Relaxed crystal structures

Te2Br (Imm2), relaxed in r2SCAN+rVV10:
{"group": "Imm2", "cell": {"a": 3.997, "b": 7.253, "c": 13.919}, "sites": [["Te", "4d", 0, 0.2369, 0], ["Te", "4d", 0, 0.2593, 0.6446], ["Br", "4d", 0, 0.249, 0.3059]]}

AgBr2 (I-4), relaxed in r2SCAN+rVV10:
{"group": "I-4", "cell": {"a": 6.943, "c": 7.47}, "sites": [["Ag", "2a", 0, 0, 0], ["Ag", "2c", 0, 0.5, 0.25], ["Br", "8g", 0.1896, 0.3045, -0.0034]]}

Ag2TeBr4 (P-1), relaxed in r2SCAN+rVV10:
{"group": "P-1", "cell": {"a": 4.164, "b": 6.814, "c": 8.338, "alpha": 73.41, "beta": 63.92, "gamma": 87.12}, "sites": [["Te", "1a", 0, 0, 0], ["Ag", "2i", 0.775, 0.2259, 0.4986], ["Br", "2i", 0.4826, 0.816, 0.7431], ["Br", "2i", 0.0348, 0.336, 0.7102]]}

AgSbBr4 (P2/m), relaxed in r2SCAN+rVV10:
{"group": "P2/m", "cell": {"a": 6.477, "b": 4.088, "c": 6.875, "beta": 93.59}, "sites": [["Sb", "1a", 0, 0, 0], ["Ag", "1h", 0.5, 0.5, 0.5], ["Br", "2m", 0.2549, 0, 0.3423], ["Br", "2n", 0.7541, 0.5, 0.1564]]}

AgSbBr4 (I-4m2), relaxed in r2SCAN+rVV10:
{"group": "I-4m2", "cell": {"a": 5.613, "c": 11.622}, "sites": [["Sb", "2a", 0, 0, 0], ["Ag", "2c", 0, 0.5, 0.25], ["Br", "4e", 0, 0, 0.2365], ["Br", "4f", 0, 0.5, 0.9978]]}

GaBr (Cmcm), relaxed in r2SCAN+rVV10:
{"group": "Cmcm", "cell": {"a": 4.399, "b": 11.36, "c": 4.23}, "sites": [["Ga", "4c", 0, 0.3949, 0.25], ["Br", "4c", 0, 0.1497, 0.25]]}

In2SnTeBr2 (Cmmm), relaxed in r2SCAN+rVV10:
{"group": "Cmmm", "cell": {"a": 4.481, "b": 18.405, "c": 4.591}, "sites": [["Sn", "2a", 0, 0, 0], ["Te", "2c", 0.5, 0, 0.5], ["Br", "4i", 0, 0.1597, 0], ["In", "4j", 0, 0.3237, 0.5]]}
